Relaxed point defects in Mg4Se3S (R3m)

Each is one defect in a periodic cell, named by the atoms that it adds and removes. Nearby atoms may have rearranged, and its site needn't be the most stable one. Unless it was free, the lattice is the bulk crystal's, which may come from another functional.

One interstitial Al atom (AlMg28S7Se21, charge +3), relaxed in HSE06:
57
Lattice="-10.3502 -3.5854 0 -8.2802 7.1708 0 -2.07 -1.1951 -13.5403" pbc="T T T"
Mg -14.479 -1.196 -13.451
Mg -10.352 -1.218 -13.453
Mg -2.09 -1.196 -13.453
Mg -8.288 2.386 -13.428
Mg -6.22 -0.992 -13.333
Mg -16.747 2.274 -13.342
Mg -12.242 2.282 -13.336
S -14.496 3.578 -12.951
S -10.391 -3.586 -12.755
S -16.56 -0.049 -12.759
S -12.411 -0.04 -12.752
S -8.321 0.014 -12.754
S -4.123 0.019 -12.747
S -10.322 3.605 -12.748
Mg -10.389 -3.598 -10.3
Mg -16.58 -0.041 -10.303
Mg -12.397 -0.034 -10.297
Mg -8.303 0.021 -10.296
Mg -4.137 0.023 -10.287
Mg -10.318 3.581 -10.288
Mg -14.493 3.569 -10.102
Se -8.304 -2.389 -9.492
Se -14.492 1.153 -9.483
Se -12.404 4.785 -9.479
Se -12.424 -2.395 -9.418
Se -10.362 1.201 -9.44
Se -6.221 1.176 -9.436
Se -8.26 4.781 -9.443
Mg -12.408 -2.378 -6.884
Mg -8.305 -2.385 -6.928
Mg -14.488 1.146 -6.921
Mg -10.35 1.181 -6.901
Mg -6.254 1.209 -6.898
Mg -12.421 4.781 -6.915
Mg -8.25 4.802 -6.905
Se -6.22 -1.196 -6.053
Se -12.433 2.385 -6.05
Se -14.509 -1.235 -5.991
Se -10.343 -1.194 -5.995
Se -16.514 2.403 -6.016
Se -8.313 2.425 -5.99
Se -10.346 5.973 -6.04
Mg -6.405 -1.1 -3.58
Mg -12.416 2.179 -3.577
Mg -10.171 6.094 -3.569
Mg -10.345 -1.195 -3.469
Mg -16.66 2.311 -3.524
Mg -8.162 2.352 -3.501
Mg -4.161 2.524 -3.5
Se -10.268 -3.556 -2.489
Se -12.426 -0.079 -2.488
Se -4.145 -0.143 -2.47
Se -8.341 0.057 -2.487
Se -6.21 3.596 -2.473
Se -14.373 3.653 -2.476
Se -10.476 3.666 -2.47
Al -12.426 4.781 -1.668

One interstitial Al atom (AlMg28S7Se21, charge +2, atomic moments summing to 0.5 μB), relaxed in HSE06:
57
Lattice="-10.3502 -3.5854 0 -8.2802 7.1708 0 -2.07 -1.1951 -13.5403" pbc="T T T"
Mg -6.222 -1.223 -13.465
Mg -16.55 2.399 -13.466
Mg -12.446 2.402 -13.464
Mg -8.274 2.384 -13.489
Mg -14.51 -1.22 -13.401
Mg -10.378 -1.162 -13.393
Mg -20.663 2.394 -13.403
S -10.315 -3.564 -12.767
S -16.571 0.018 -12.786
S -12.459 0.027 -12.764
S -8.266 -0.002 -12.79
S -4.149 -0.039 -12.796
S -14.5 3.582 -12.785
S -10.357 3.566 -12.818
Mg -4.143 0.021 -10.354
Mg -10.322 3.551 -10.373
Mg -10.329 -3.571 -10.315
Mg -16.571 0.008 -10.325
Mg -12.439 0 -10.312
Mg -8.281 0.01 -10.333
Mg -14.53 3.567 -10.34
Se -12.416 4.769 -9.564
Se -12.418 -2.4 -9.44
Se -8.267 -2.366 -9.415
Se -14.498 1.2 -9.421
Se -10.361 1.189 -9.433
Se -6.207 1.195 -9.441
Se -8.296 4.79 -9.445
Mg -12.414 4.774 -7.084
Mg -12.418 -2.394 -6.895
Mg -8.28 -2.391 -6.872
Mg -14.51 1.209 -6.88
Mg -10.35 1.194 -6.886
Mg -6.19 1.2 -6.896
Mg -8.288 4.755 -6.9
Se -14.476 -1.189 -6.008
Se -10.352 -1.194 -5.976
Se -16.581 2.393 -5.999
Se -8.275 2.375 -6.002
Se -6.145 -1.226 -5.885
Se -12.423 2.454 -5.891
Se -10.4 5.942 -5.9
Al -12.435 4.791 -4.137
Mg -16.445 2.343 -3.477
Mg -4.222 2.3 -3.484
Mg -8.315 2.52 -3.476
Mg -10.353 -1.199 -3.432
Mg -6.556 -1.014 -3.324
Mg -12.412 2.028 -3.328
Mg -10.037 6.175 -3.338
Se -4.159 -0.165 -2.614
Se -14.36 3.663 -2.612
Se -10.49 3.688 -2.608
Se -6.199 3.574 -2.531
Se -10.083 -3.52 -2.435
Se -12.487 -0.257 -2.432
Se -8.488 0.205 -2.425

One interstitial Al atom (AlMg28S7Se21, charge +1), relaxed in HSE06:
57
Lattice="-10.3502 -3.5854 0 -8.2802 7.1708 0 -2.07 -1.1951 -13.5403" pbc="T T T"
Mg -6.22 -1.206 -13.466
Mg -16.558 2.395 -13.468
Mg -12.429 2.4 -13.465
Mg -8.28 2.388 -13.496
Mg -14.5 -1.218 -13.425
Mg -10.372 -1.171 -13.423
Mg -10.325 5.979 -13.428
S -10.331 -3.567 -12.766
S -16.566 0.005 -12.789
S -12.447 0.018 -12.762
S -8.278 0.003 -12.781
S -4.143 -0.028 -12.773
S -14.495 3.586 -12.77
S -10.349 3.579 -12.785
Mg -10.347 -3.574 -10.323
Mg -16.566 0 -10.345
Mg -12.434 0.005 -10.32
Mg -8.282 0.004 -10.337
Mg -4.141 0.01 -10.333
Mg -14.515 3.573 -10.33
Mg -10.328 3.57 -10.345
Se -6.212 1.198 -9.451
Se -12.418 4.771 -9.505
Se -8.277 4.789 -9.455
Se -12.423 -2.385 -9.443
Se -8.281 -2.378 -9.435
Se -14.503 1.192 -9.436
Se -10.352 1.192 -9.446
Mg -12.415 4.772 -6.993
Mg -12.418 -2.377 -6.896
Mg -8.301 -2.401 -6.886
Mg -14.494 1.164 -6.888
Mg -10.336 1.183 -6.895
Mg -6.235 1.21 -6.899
Mg -8.251 4.788 -6.905
Se -14.501 -1.221 -5.995
Se -10.355 -1.194 -5.982
Se -6.238 -1.181 -5.966
Se -16.536 2.388 -5.989
Se -12.418 2.351 -5.962
Se -8.292 2.411 -5.994
Se -10.314 5.991 -5.975
Al -12.434 4.788 -4.171
Mg -4.196 2.332 -3.452
Mg -10.352 -1.201 -3.436
Mg -6.482 -1.054 -3.353
Mg -16.484 2.355 -3.447
Mg -8.302 2.481 -3.449
Mg -10.117 6.13 -3.362
Mg -12.411 2.112 -3.348
Se -10.163 -3.533 -2.455
Se -12.457 -0.19 -2.451
Se -4.163 -0.067 -2.535
Se -14.443 3.62 -2.536
Se -10.404 3.639 -2.53
Se -6.202 3.576 -2.529
Se -8.441 0.145 -2.449
